Relaxed surfaces of LaCa7Pt2 (C2)

Miller indices refer to the conventional cell with roughly a = 8.1 Å, b = 13.7 Å, c = 6.6 Å, beta = 91.0°. A slab's termination, or an adsorbate's site, needn't be the most stable one. Unless it was free, the lattice is the bulk crystal's, which may come from another functional.

A (010) slab (14 Ca, 2 La and 4 Pt atoms), relaxed in r2SCAN with the first 8 atoms held:
20
Lattice="6.6443 0 0 0.1475 7.9914 0 0 0 27.3127" pbc="T T F"
Ca 3.322 0 11.317
Ca 3.396 3.996 11.313
Ca 6.612 2.01 12.501
Ca 0.179 5.982 12.501
Ca 3.306 1.998 14.812
Ca 3.486 5.993 14.812
Ca 0 0 16.006
La 0.074 3.996 16.007
Ca 3.378 2.001 7.918
Ca 3.414 5.991 7.918
La 0 0 9.018
Ca 0.074 3.996 9.034
Pt 5.05 1.969 10.144
Pt 1.742 6.023 10.144
Pt 1.704 2.018 17.139
Pt 5.088 5.973 17.139
Ca 3.322 0 18.255
Ca 3.396 3.996 18.291
Ca 0.08 1.979 19.375
Ca 6.712 6.012 19.375
